Relaxed point defects in TiSi17N24 (Pm)

Each is one defect in a periodic cell, named by the atoms that it adds and removes. Nearby atoms may have rearranged, and its site needn't be the most stable one. Unless it was free, the lattice is the bulk crystal's, which may come from another functional.

Ti in place of one N atom (N71Si51Ti4, charge -3), loosely relaxed in r2SCAN:
126
Lattice="0 -8.7553 0 -6.6109 0 -11.4376 6.6739 0 -11.474" pbc="T T T"
N -0.16 -2.918 -20.467
N -0.149 -8.751 -20.434
Si -1.114 -7.295 -20.422
N -0.15 -5.84 -20.442
Si -1.123 -4.379 -20.425
Si -1.119 -1.458 -20.428
Ti 1.214 -8.565 -17.652
Ti 1.259 -5.981 -17.671
N -0.005 -4.424 -17.665
Ti 1.115 -2.949 -17.681
N 0.039 -1.431 -17.622
Si -1.662 -4.385 -17.493
Si -1.63 -1.455 -17.482
Si -1.696 -7.29 -17.374
N -0.111 -7.272 -16.958
N -2.303 -5.79 -16.694
N -2.15 -2.918 -16.68
N -2.277 -0.046 -16.69
N 2.488 -5.817 -16.22
N 2.344 -2.925 -16.184
N 2.461 -0.026 -16.218
Si 3.014 -7.301 -15.446
Si 2.807 -4.365 -15.392
Si 2.797 -1.479 -15.396
Si -2.733 -2.919 -15.072
Si -2.754 -5.821 -15.044
Si -2.749 -0.017 -15.047
Ti 0.812 -7.302 -14.943
N -2.208 -7.296 -14.269
N -2.21 -4.365 -14.257
N -2.21 -1.474 -14.257
N 2.081 -4.342 -13.825
N 2.077 -1.501 -13.826
Si 5.179 -4.375 -13.653
Si 5.175 -1.461 -13.656
Si 5.223 -7.297 -13.638
Si 1.588 -8.676 -13.144
Si 1.589 -5.923 -13.147
Si 1.58 -2.921 -13.039
Si -1.145 -7.297 -12.857
N -0.234 -5.818 -12.916
Si -1.152 -4.366 -12.869
N -0.182 -2.921 -12.895
Si -1.153 -1.474 -12.87
N -0.236 -0.022 -12.92
N 4.735 -8.749 -12.816
N 4.736 -5.844 -12.817
N 4.736 -2.918 -12.805
N -4.348 -5.831 -12.49
N -4.366 -2.917 -12.499
N -4.348 -0.007 -12.491
Si -3.895 -7.297 -11.669
Si -3.894 -4.371 -11.669
Si -3.894 -1.465 -11.668
N -2.18 -7.297 -11.455
N 2.282 -5.836 -11.484
N -2.177 -4.362 -11.458
N -2.177 -1.476 -11.457
N 2.282 -0.005 -11.482
N 2.274 -2.918 -11.44
Si 3.984 -5.838 -11.245
Si 3.992 -2.919 -11.236
Si 3.983 0 -11.244
N 4.491 -7.297 -10.417
N 4.498 -4.382 -10.432
N 4.497 -1.456 -10.429
N -4.718 -7.297 -10.158
N -4.708 -4.374 -10.15
Si 1.223 -8.754 -10.137
N 0.273 -7.299 -10.136
Si 1.22 -5.841 -10.14
N 0.269 -4.379 -10.117
Si 1.204 -2.917 -10.108
N -4.705 -1.46 -10.146
N 0.267 -1.456 -10.116
Si -1.441 -7.298 -9.888
Si -1.448 -4.375 -9.885
Si -1.451 -1.461 -9.883
Si -5.077 -8.752 -9.253
Si -5.08 -5.838 -9.263
Si -5.093 -2.918 -9.259
N -1.828 -5.838 -9.045
N -1.866 -2.919 -9.036
N -1.838 -0.001 -9.043
N 2.18 -8.749 -8.677
N 2.17 -5.845 -8.678
N 2.152 -2.916 -8.665
Si 2.69 -7.296 -7.863
Si 2.649 -4.378 -7.877
Si 2.663 -1.459 -7.871
N -4.262 -5.815 -7.801
N -4.324 -2.918 -7.754
N -4.274 -0.012 -7.786
N 4.351 -4.375 -7.686
N 4.371 -1.463 -7.675
N 4.416 -7.294 -7.626
Si -2.614 -5.831 -7.478
Si -2.649 -2.917 -7.46
Si -2.627 -0.005 -7.475
N -2.104 -7.296 -6.65
N -2.118 -4.372 -6.642
N -2.124 -1.462 -6.64
N 1.953 -7.297 -6.279
N 1.936 -4.368 -6.29
N 1.941 -1.468 -6.289
Si 1.546 -5.828 -5.425
Si 1.508 -2.917 -5.436
Si 1.543 -0.01 -5.428
Si -1.078 -7.296 -5.25
N -0.176 -5.821 -5.258
N -0.177 -0.017 -5.259
Si -1.151 -4.376 -5.2
N -0.205 -2.917 -5.221
Si -1.155 -1.46 -5.2
N -1.973 -7.301 -3.787
N 2.142 -5.835 -3.796
N -2.122 -4.362 -3.768
N 2.158 -2.92 -3.825
N -2.131 -1.472 -3.771
N 2.146 -0.002 -3.8
Si 1.169 -5.832 -2.387
Si 1.167 -2.918 -2.414
Si 1.171 -0.005 -2.391
N 0.265 -7.297 -2.276
N 0.233 -4.378 -2.324
N 0.231 -1.459 -2.33

Ti in place of one N atom (N71Si51Ti4, charge +2, atomic moments summing to 0.9 μB), loosely relaxed in r2SCAN:
126
Lattice="0 -8.7553 0 -6.6109 0 -11.4376 6.6739 0 -11.474" pbc="T T T"
N -0.119 -8.741 -20.361
Si -1.11 -7.289 -20.441
N -0.136 -5.838 -20.385
Si -1.122 -4.369 -20.424
N -0.146 -2.912 -20.419
Si -1.116 -1.456 -20.414
Ti 1.155 -8.655 -17.889
Ti 1.156 -5.923 -17.766
Ti 1.164 -2.918 -17.763
N 0.052 -4.409 -17.67
N 0.063 -1.407 -17.628
Si -1.522 -7.267 -17.496
Si -1.639 -4.362 -17.481
Si -1.626 -1.462 -17.464
N -1.951 -8.723 -16.561
N -2.045 -5.834 -16.64
N -2.085 -2.911 -16.639
N 2.148 -8.721 -16.187
N 2.257 -5.831 -16.219
N 2.284 -2.908 -16.215
Si 2.812 -7.274 -15.47
Si 2.769 -4.363 -15.44
Si 2.756 -1.454 -15.443
Ti 0.02 -8.027 -15.297
Si -2.706 -5.819 -15.045
Si -2.723 -2.924 -15.034
Si -2.757 -0.014 -15.008
N -2.057 -7.302 -14.294
N -2.168 -4.376 -14.245
N -2.178 -1.462 -14.244
N 1.924 -7.304 -13.938
N 2.035 -4.377 -13.867
N 2.038 -1.456 -13.861
Si 5.176 -7.291 -13.67
Si 5.164 -4.374 -13.681
Si 5.155 -1.453 -13.684
N -0.157 -8.741 -13.008
Si 1.574 -5.817 -13.037
Si 1.585 -2.921 -13.036
Si 1.623 -0.017 -13.007
N -0.167 -5.829 -12.896
N 4.694 -5.837 -12.851
Si -1.127 -4.363 -12.852
N -0.157 -2.913 -12.894
Si -1.13 -1.475 -12.858
N 4.688 -8.746 -12.848
Si -1.131 -7.271 -12.788
N 4.703 -2.913 -12.848
N -4.346 -8.748 -12.525
N -4.347 -5.836 -12.516
N -4.36 -2.916 -12.509
Si -3.902 -7.291 -11.692
Si -3.883 -4.374 -11.694
Si -3.88 -1.458 -11.704
N 2.286 -5.85 -11.466
N -2.161 -4.374 -11.462
N 2.292 -2.913 -11.455
N -2.153 -1.442 -11.468
N 2.292 -8.74 -11.439
N -2.177 -7.297 -11.444
Si 4.013 -5.831 -11.253
Si 4.019 -2.914 -11.25
Si 4.023 -8.752 -11.242
N 4.53 -7.292 -10.439
N 4.524 -4.378 -10.439
N 4.53 -1.449 -10.429
N -4.699 -7.289 -10.154
N -4.69 -4.378 -10.153
N -4.693 -1.459 -10.169
Si 1.219 -8.747 -10.076
N 0.272 -7.292 -10.128
Si 1.222 -5.834 -10.097
N 0.279 -4.376 -10.109
Si 1.221 -2.914 -10.099
N 0.281 -1.449 -10.124
Si -1.441 -7.287 -9.867
Si -1.441 -4.371 -9.882
Si -1.435 -1.456 -9.886
Si -5.09 -5.828 -9.292
Si -5.093 -2.916 -9.297
Si -5.077 -0.005 -9.318
N -1.84 -8.751 -9.04
N -1.868 -5.831 -9.035
N -1.858 -2.91 -9.044
N 2.193 -8.745 -8.651
N 2.193 -5.838 -8.662
N 2.178 -2.908 -8.658
Si 2.66 -4.37 -7.856
Si 2.684 -7.288 -7.843
N -4.318 -5.849 -7.753
N -4.308 -2.917 -7.775
Si 2.667 -1.455 -7.85
N -4.273 -0.005 -7.804
N 4.377 -4.369 -7.659
N 4.422 -7.298 -7.647
N 4.387 -1.442 -7.639
Si -2.611 -5.83 -7.464
Si -2.616 -2.914 -7.477
Si -2.581 0 -7.478
N -2.165 -7.294 -6.624
N -2.157 -4.372 -6.634
N -2.161 -1.455 -6.633
N 1.984 -7.292 -6.255
N 1.97 -4.372 -6.257
N 1.984 -1.449 -6.249
Si 1.505 -8.747 -5.43
Si 1.522 -5.832 -5.419
Si 1.515 -2.912 -5.416
N -0.212 -8.75 -5.235
Si -1.147 -7.288 -5.209
N -0.204 -5.831 -5.227
Si -1.159 -4.371 -5.206
N -0.212 -2.91 -5.226
Si -1.163 -1.455 -5.207
N 2.172 -8.744 -3.822
N -2.17 -7.299 -3.799
N 2.197 -5.845 -3.815
N -2.183 -4.378 -3.803
N 2.178 -2.914 -3.813
N -2.198 -1.427 -3.81
Si 1.15 -8.753 -2.422
N 0.222 -7.29 -2.364
Si 1.166 -5.831 -2.424
N 0.219 -4.378 -2.366
Si 1.156 -2.915 -2.421
N 0.21 -1.453 -2.369

Ti in place of one N atom (N71Si51Ti4, charge +4, atomic moments summing to 0.9 μB), loosely relaxed in r2SCAN:
126
Lattice="0 -8.7553 0 -6.6109 0 -11.4376 6.6739 0 -11.474" pbc="T T T"
Si -1.107 -7.297 -20.445
Si -1.119 -4.371 -20.416
N -0.138 -2.919 -20.427
Si -1.119 -1.467 -20.416
N -0.128 -8.748 -20.333
N -0.127 -5.845 -20.334
Ti 1.042 -8.71 -17.88
Ti 1.045 -5.885 -17.882
N 0.081 -4.367 -17.757
Ti 1.252 -2.92 -17.826
N 0.081 -1.474 -17.757
Si -1.532 -7.297 -17.532
Si -1.605 -4.354 -17.478
Si -1.606 -1.485 -17.478
N -1.839 -8.722 -16.552
N -1.839 -5.872 -16.552
N -2.036 -2.92 -16.618
N 2.066 -8.709 -16.194
N 2.068 -5.884 -16.195
N 2.255 -2.919 -16.216
Si 2.821 -7.297 -15.509
Si 2.721 -4.381 -15.445
Si 2.721 -1.457 -15.445
N 4.448 -4.416 -15.299
N 4.448 -1.422 -15.299
Ti 0.017 -7.297 -15.011
Si -2.718 -5.813 -15.016
Si -2.733 -2.919 -15.027
Si -2.718 -0.025 -15.016
N -2.036 -7.297 -14.259
N -2.18 -4.372 -14.243
N -2.18 -1.466 -14.243
N 1.926 -7.297 -13.94
N 2.044 -4.379 -13.853
N 2.044 -1.458 -13.853
Si 5.176 -7.297 -13.677
Si 5.148 -4.382 -13.699
Si 5.148 -1.456 -13.699
N -0.155 -8.713 -13.024
N -0.154 -5.88 -13.025
Si 1.629 -5.804 -13
Si 1.6 -2.919 -13.025
Si 1.629 -0.034 -12.999
N 4.679 -8.749 -12.863
N 4.679 -5.844 -12.863
Si -1.125 -4.356 -12.872
N -0.146 -2.919 -12.907
N 4.7 -2.919 -12.864
Si -1.125 -1.482 -12.872
Si -1.151 -7.297 -12.686
N -4.349 -8.747 -12.525
N -4.349 -5.845 -12.525
N -4.361 -2.918 -12.508
Si -3.931 -7.296 -11.683
Si -3.875 -4.382 -11.709
Si -3.875 -1.455 -11.709
N -2.143 -4.4 -11.475
N -2.143 -1.437 -11.474
N 2.299 -8.733 -11.44
N -2.208 -7.296 -11.393
N 2.299 -5.859 -11.44
N 2.303 -2.918 -11.449
Si 4.032 -2.919 -11.256
Si 4.034 -5.835 -11.25
Si 4.035 -0.002 -11.25
N 4.551 -7.296 -10.446
N 4.54 -4.385 -10.435
N 4.541 -1.453 -10.436
N 0.256 -7.296 -10.154
N -4.685 -4.388 -10.165
N -4.685 -1.448 -10.164
Si 1.22 -8.752 -10.081
N -4.71 -7.296 -10.136
Si 1.22 -5.84 -10.082
N 0.285 -4.388 -10.138
Si 1.225 -2.918 -10.1
N 0.285 -1.449 -10.137
Si -1.43 -4.379 -9.888
Si -1.43 -1.458 -9.887
Si -1.453 -7.296 -9.825
Si -5.088 -5.828 -9.298
Si -5.092 -2.918 -9.329
Si -5.088 -0.009 -9.297
N -1.828 -2.919 -9.052
N -1.866 -5.829 -9.018
N -1.867 -0.008 -9.018
N 2.181 -8.748 -8.648
N 2.18 -5.844 -8.648
N 2.169 -2.919 -8.65
Si 2.669 -7.296 -7.841
Si 2.656 -4.375 -7.847
N -4.268 -2.918 -7.823
Si 2.656 -1.462 -7.847
N -4.326 -8.749 -7.739
N 4.411 -7.296 -7.656
N -4.324 -5.839 -7.741
N 4.379 -4.388 -7.638
N 4.379 -1.45 -7.638
Si -2.608 -5.828 -7.453
Si -2.579 -2.918 -7.493
Si -2.609 -0.008 -7.453
N -2.194 -7.296 -6.606
N -2.171 -4.373 -6.628
N -2.171 -1.463 -6.628
N 2.007 -7.296 -6.241
N 1.996 -4.38 -6.239
N 1.997 -1.457 -6.238
Si 1.516 -5.838 -5.426
Si 1.509 -2.919 -5.409
Si 1.516 0.001 -5.426
Si -1.138 -7.296 -5.215
N -0.204 -5.836 -5.236
Si -1.167 -4.377 -5.206
N -0.219 -2.918 -5.227
Si -1.168 -1.46 -5.206
N -0.204 -0.001 -5.236
N 2.209 -8.741 -3.827
N -2.18 -7.297 -3.815
N 2.21 -5.851 -3.827
N 2.178 -2.919 -3.813
N 0.222 -7.296 -2.389
Si 1.16 -5.834 -2.435
N 0.207 -4.384 -2.39
Si 1.149 -2.919 -2.421
N 0.207 -1.453 -2.39
Si 1.16 -0.004 -2.434

Ti in place of one N atom (N71Si51Ti4, charge +6, atomic moments summing to 0.9 μB), loosely relaxed in r2SCAN:
126
Lattice="0 -8.7553 0 -6.6109 0 -11.4376 6.6739 0 -11.474" pbc="T T T"
Si -1.091 -7.298 -20.453
Si -1.087 -1.461 -20.457
N -0.158 -5.838 -20.423
Si -1.125 -4.379 -20.436
N -0.157 -2.92 -20.425
N -0.142 -0.001 -20.448
Ti 1.181 -5.84 -17.703
Ti 1.19 -2.933 -17.708
Ti 1.205 -0.002 -17.728
N 0.042 -4.384 -17.604
Si -1.624 -7.271 -17.471
N 0.047 -7.323 -17.531
Si -1.649 -4.392 -17.486
Si -1.604 -1.501 -17.481
N 0.062 -1.449 -17.539
N -2.154 -5.848 -16.674
N -2.143 -2.922 -16.68
N -2.122 -0.018 -16.522
N 2.343 -5.837 -16.204
N 2.344 -2.928 -16.204
N 2.321 -0.003 -16.199
Si 2.789 -7.297 -15.436
Si 2.811 -4.383 -15.414
Si 2.787 -1.466 -15.439
Si -2.657 -2.909 -15.053
Si -2.689 -5.853 -15.046
Si -1.55 -8.739 -14.83
N -2.208 -4.374 -14.261
N -2.038 -7.246 -14.231
N -2.065 -1.486 -14.242
N 2.07 -4.377 -13.853
N 2.089 -7.294 -13.843
N 2.089 -1.461 -13.846
Si 5.104 -7.236 -13.672
Si 5.2 -4.368 -13.662
Si 5.104 -1.497 -13.679
N -0.234 0.001 -13.15
Si 1.617 0 -13.076
Si 1.616 -5.821 -13.031
Si 1.612 -2.931 -13.038
N -0.127 -5.805 -12.852
N -0.136 -2.937 -12.868
N 4.858 -8.749 -12.77
N 4.712 -5.808 -12.811
Si -1.119 -4.375 -12.842
N 4.724 -2.923 -12.811
Si -1.097 -7.203 -12.75
Si -1.105 -1.54 -12.749
N -4.329 -5.84 -12.495
N -4.328 -2.903 -12.508
N -4.431 -8.751 -12.439
Si -3.881 -4.375 -11.664
Si -3.876 -7.265 -11.633
Si -3.881 -1.48 -11.632
N -2.163 -4.376 -11.464
N -2.167 -7.322 -11.432
N 2.279 -5.843 -11.439
N 2.277 -2.921 -11.447
N -2.171 -1.436 -11.431
N 2.253 -0.004 -11.438
Si 3.993 -8.753 -11.213
Si 3.99 -5.822 -11.223
Si 3.989 -2.929 -11.227
N 4.453 -7.299 -10.392
N 4.488 -4.375 -10.414
N 4.445 -1.454 -10.388
N -4.69 -7.291 -10.124
N 0.244 -7.307 -10.138
Si 1.19 -5.839 -10.117
N -4.69 -4.378 -10.138
N 0.255 -4.392 -10.092
Si 1.189 -2.947 -10.123
N -4.694 -1.467 -10.125
N 0.244 -1.477 -10.141
Si 1.134 -0.013 -10.128
Si -1.462 -4.39 -9.871
Si -1.47 -7.299 -9.838
Si -1.469 -1.479 -9.838
Si -5.101 -5.828 -9.266
Si -5.101 -2.931 -9.266
Si -5.087 -0.001 -9.272
N -1.886 -5.845 -9.029
N -1.884 -2.934 -9.029
N -1.828 -0.012 -8.992
N 2.149 -2.948 -8.655
N 2.143 -5.853 -8.643
N 1.909 -0.021 -8.433
Si 2.748 -7.236 -7.88
Si 2.759 -1.561 -7.909
Si 2.658 -4.4 -7.843
N -4.313 -0.007 -7.757
N -4.332 -5.843 -7.735
N 4.367 -4.387 -7.658
N -4.329 -2.93 -7.74
N 4.415 -1.426 -7.652
N 4.41 -7.347 -7.649
Si -2.637 -5.841 -7.462
Si -2.636 -2.948 -7.465
Si -2.638 -0.014 -7.455
Si 1.002 -0.018 -6.692
N -2.159 -7.308 -6.636
N -2.153 -4.395 -6.624
N -2.165 -1.482 -6.64
N 1.965 -7.389 -6.267
N 1.948 -1.452 -6.305
N 1.969 -4.413 -6.209
Si 1.493 -5.892 -5.394
Si 1.465 -2.95 -5.446
N -0.172 -0.031 -5.417
Si -1.192 -7.289 -5.219
N -0.206 -5.871 -5.221
Si -1.172 -4.406 -5.206
N -0.216 -2.934 -5.227
Si -1.201 -1.51 -5.228
Ti 2.383 -0.331 -4.476
N -2.15 -7.333 -3.796
N 2.195 -6.05 -3.804
N -2.135 -4.386 -3.776
N 2.196 -2.566 -3.847
N -2.151 -1.439 -3.802
Si 1.195 -5.845 -2.381
N 0.289 -4.358 -2.414
Si 1.184 -2.876 -2.379
N 0.179 -7.255 -2.287
N 0.191 -1.449 -2.323
Si 0.638 -8.731 -1.661

Ti in place of one N atom (N71Si51Ti4, charge -2, atomic moments summing to 0.8 μB), loosely relaxed in r2SCAN:
126
Lattice="0 -8.7553 0 -6.6109 0 -11.4376 6.6739 0 -11.474" pbc="T T T"
N -0.16 -2.919 -20.454
N -0.152 -8.749 -20.425
Si -1.124 -7.296 -20.428
N -0.152 -5.844 -20.425
Si -1.123 -4.38 -20.429
Si -1.123 -1.457 -20.428
Ti 1.125 -2.92 -17.685
Ti 1.236 -8.604 -17.645
Ti 1.235 -5.989 -17.646
N 0.037 -4.416 -17.6
N 0.038 -1.422 -17.6
Si -1.642 -4.384 -17.475
Si -1.642 -1.454 -17.475
Si -1.73 -7.297 -17.4
N -0.116 -7.296 -17.072
N -2.272 -5.796 -16.682
N -2.139 -2.919 -16.672
N -2.272 -0.042 -16.682
N 2.454 -5.801 -16.203
N 2.347 -2.919 -16.195
N 2.454 -0.037 -16.202
Si 3.038 -7.296 -15.484
Si 2.813 -4.349 -15.39
Si 2.813 -1.489 -15.39
Si -2.731 -2.919 -15.064
Ti 0.836 -7.297 -15.029
Si -2.755 -5.821 -15.04
Si -2.755 -0.017 -15.04
N -2.209 -7.296 -14.267
N -2.207 -4.367 -14.253
N -2.207 -1.471 -14.253
N 2.067 -4.337 -13.835
N 2.067 -1.5 -13.835
Si 5.182 -4.375 -13.654
Si 5.182 -1.462 -13.654
Si 5.228 -7.296 -13.637
Si 1.584 -8.689 -13.149
Si 1.583 -5.904 -13.149
Si 1.572 -2.919 -13.033
Si -1.164 -7.296 -12.851
N -0.23 -5.829 -12.929
Si -1.152 -4.368 -12.866
N -0.184 -2.919 -12.893
Si -1.152 -1.469 -12.867
N -0.23 -0.009 -12.93
N 4.726 -8.748 -12.826
N 4.726 -5.844 -12.826
N 4.731 -2.919 -12.809
N -4.348 -5.831 -12.489
N -4.365 -2.918 -12.493
N -4.348 -0.006 -12.489
Si -3.901 -7.296 -11.666
Si -3.893 -4.373 -11.667
Si -3.892 -1.464 -11.667
N 2.275 -8.752 -11.495
N 2.275 -5.84 -11.495
N -2.174 -4.367 -11.455
N -2.174 -1.47 -11.455
N -2.184 -7.296 -11.449
N 2.274 -2.918 -11.441
Si 3.981 -8.754 -11.25
Si 3.981 -5.838 -11.251
Si 3.992 -2.919 -11.238
N 4.491 -7.296 -10.426
N 4.497 -4.384 -10.433
N 4.497 -1.453 -10.432
N -4.72 -7.296 -10.152
Si 1.218 -8.754 -10.139
N 0.27 -7.296 -10.136
Si 1.218 -5.839 -10.139
N -4.702 -4.377 -10.139
N 0.268 -4.379 -10.116
Si 1.206 -2.918 -10.103
N -4.702 -1.46 -10.139
N 0.268 -1.458 -10.116
Si -1.443 -7.296 -9.881
Si -1.449 -4.376 -9.88
Si -1.449 -1.462 -9.881
Si -5.083 -8.753 -9.257
Si -5.083 -5.839 -9.257
Si -5.095 -2.919 -9.258
N -1.841 -5.837 -9.039
N -1.867 -2.919 -9.033
N -1.841 0 -9.039
N 2.176 -8.753 -8.684
N 2.176 -5.84 -8.684
N 2.165 -2.919 -8.666
Si 2.674 -7.296 -7.872
Si 2.664 -4.378 -7.872
Si 2.664 -1.459 -7.871
N -4.283 -8.754 -7.777
N -4.283 -5.837 -7.777
N 4.374 -4.376 -7.67
N -4.325 -2.918 -7.746
N 4.374 -1.462 -7.67
N 4.396 -7.296 -7.641
Si -2.623 -5.833 -7.473
Si -2.644 -2.919 -7.458
Si -2.623 -0.004 -7.473
N -2.117 -7.296 -6.64
N -2.132 -4.376 -6.636
N -2.132 -1.462 -6.636
N 1.957 -7.296 -6.28
N 1.948 -4.37 -6.288
N 1.948 -1.468 -6.288
Si 1.545 -5.827 -5.428
Si 1.514 -2.919 -5.434
Si 1.545 -0.01 -5.428
Si -1.068 -7.296 -5.257
N -0.175 -5.819 -5.265
N -0.175 -0.018 -5.265
Si -1.149 -4.376 -5.203
N -0.202 -2.919 -5.227
Si -1.149 -1.462 -5.203
N -1.967 -7.296 -3.792
N 2.145 -5.835 -3.8
N -2.124 -4.365 -3.771
N 2.162 -2.919 -3.822
N -2.125 -1.472 -3.771
N 2.145 -0.002 -3.8
Si 1.172 -5.832 -2.39
Si 1.169 -2.918 -2.412
Si 1.171 -0.005 -2.39
N 0.266 -7.296 -2.277
N 0.234 -4.378 -2.327
N 0.234 -1.459 -2.327

Si in place of one N atom (N71Si52Ti3, charge +1), loosely relaxed in r2SCAN:
126
Lattice="0 -8.7553 0 -6.6109 0 -11.4376 6.6739 0 -11.474" pbc="T T T"
Si -1.106 -7.299 -20.467
N -0.15 -5.836 -20.464
Si -1.123 -4.385 -20.45
N -0.149 -2.932 -20.469
Si -1.1 -1.467 -20.477
N -0.142 -0.005 -20.484
Ti 1.187 -8.754 -17.734
N 0.093 -7.264 -17.713
Ti 1.207 -5.815 -17.726
Ti 1.205 -2.937 -17.727
N 0.087 -1.487 -17.707
N 0.049 -4.373 -17.612
Si -1.594 -7.277 -17.525
Si -1.645 -4.38 -17.484
Si -1.599 -1.468 -17.538
N -1.908 -8.748 -16.695
N -2.103 -5.85 -16.672
N -2.125 -2.903 -16.683
N 2.33 -5.841 -16.197
N 2.329 -2.929 -16.194
N 2.307 -0.005 -16.197
Si 2.777 -7.301 -15.418
Si 2.797 -4.387 -15.413
Si 2.769 -1.466 -15.418
Si -2.685 -5.868 -15.048
Si -2.601 -2.889 -15.033
Si -2.351 -0.036 -15.043
N -2.054 -7.288 -14.252
N -2.182 -4.382 -14.261
N -1.9 -1.517 -14.256
N 2.035 -7.301 -13.857
N 2.041 -4.391 -13.863
N 2.031 -1.47 -13.854
Si 5.121 -7.297 -13.654
Si 5.162 -4.389 -13.663
Si 5.07 -1.489 -13.624
Si 1.58 -5.84 -13.04
Si 1.595 -2.941 -13.037
Si 1.592 -0.004 -13.037
N -0.154 -5.835 -12.863
Si -1.086 -7.296 -12.801
N 4.687 -5.834 -12.834
Si -1.113 -4.388 -12.836
N -0.127 -2.961 -12.811
N 4.625 -2.965 -12.839
Si -1.037 -1.487 -12.768
N -0.135 0 -12.825
N 4.644 0 -12.836
N -4.337 -5.849 -12.49
N -4.316 -2.91 -12.494
N -4.396 -8.752 -12.316
Si -3.871 -4.385 -11.675
Si -3.861 -7.281 -11.618
Si -3.847 -1.469 -11.614
N 2.27 -5.844 -11.455
N -2.16 -4.384 -11.457
N 2.268 -2.924 -11.456
N 2.27 -0.009 -11.456
N -2.147 -7.298 -11.435
N -2.134 -1.467 -11.431
Si 3.987 -5.84 -11.245
Si 3.975 -2.942 -11.234
Si 3.979 -0.004 -11.236
N 4.498 -1.472 -10.451
N 4.499 -7.301 -10.445
N 4.497 -4.39 -10.434
N -4.66 -7.279 -10.093
N 0.27 -7.301 -10.082
Si 1.207 -5.84 -10.101
N -4.685 -4.38 -10.15
N 0.261 -4.391 -10.086
Si 1.202 -2.942 -10.116
N -4.658 -1.481 -10.096
N 0.275 -1.471 -10.08
Si 1.203 -0.004 -10.113
Si -1.441 -7.3 -9.852
Si -1.45 -4.386 -9.875
Si -1.437 -1.467 -9.843
Si -5.096 -5.826 -9.272
Si -5.094 -2.936 -9.274
Si -5.084 -0.002 -9.277
N -1.871 -5.839 -9.03
N -1.867 -2.931 -9.028
N -1.856 -0.005 -9.01
N 2.197 -5.836 -8.684
N 2.232 -2.964 -8.734
N 2.221 -0.001 -8.719
Si 2.702 -1.489 -7.978
Si 2.695 -7.298 -7.917
Si 2.681 -4.391 -7.878
N -4.317 -5.799 -7.755
N -4.316 -2.955 -7.755
N 4.401 -7.299 -7.687
N 4.392 -4.383 -7.662
N 4.4 -1.467 -7.701
N -4.317 -0.005 -7.748
Si -2.631 -5.826 -7.473
Si -2.629 -2.936 -7.471
Si -2.629 -0.002 -7.456
N -2.207 -7.277 -6.632
N -2.143 -4.381 -6.626
N -2.204 -1.484 -6.629
N 1.834 -1.521 -6.494
N 1.908 -7.292 -6.361
N 1.964 -4.385 -6.248
Si 1.328 -0.04 -5.743
Si 1.468 -2.896 -5.516
N -0.341 -8.752 -5.38
Si 1.501 -5.869 -5.433
Si -1.216 -7.282 -5.218
N -0.216 -5.851 -5.217
Si -1.161 -4.387 -5.194
N -0.222 -2.91 -5.199
Si -1.225 -1.47 -5.208
N -2.174 -7.303 -3.783
N 2.186 -5.919 -3.812
N -2.154 -4.385 -3.785
N 2.181 -2.538 -3.806
N -2.18 -1.464 -3.772
Si 2.172 -0.596 -3.815
Si 1.173 -5.868 -2.385
N 0.25 -4.383 -2.361
Si 1.12 -2.893 -2.309
N 0.181 -7.288 -2.236
N 0.106 -1.523 -2.077
Si 1.001 -0.037 -2.08
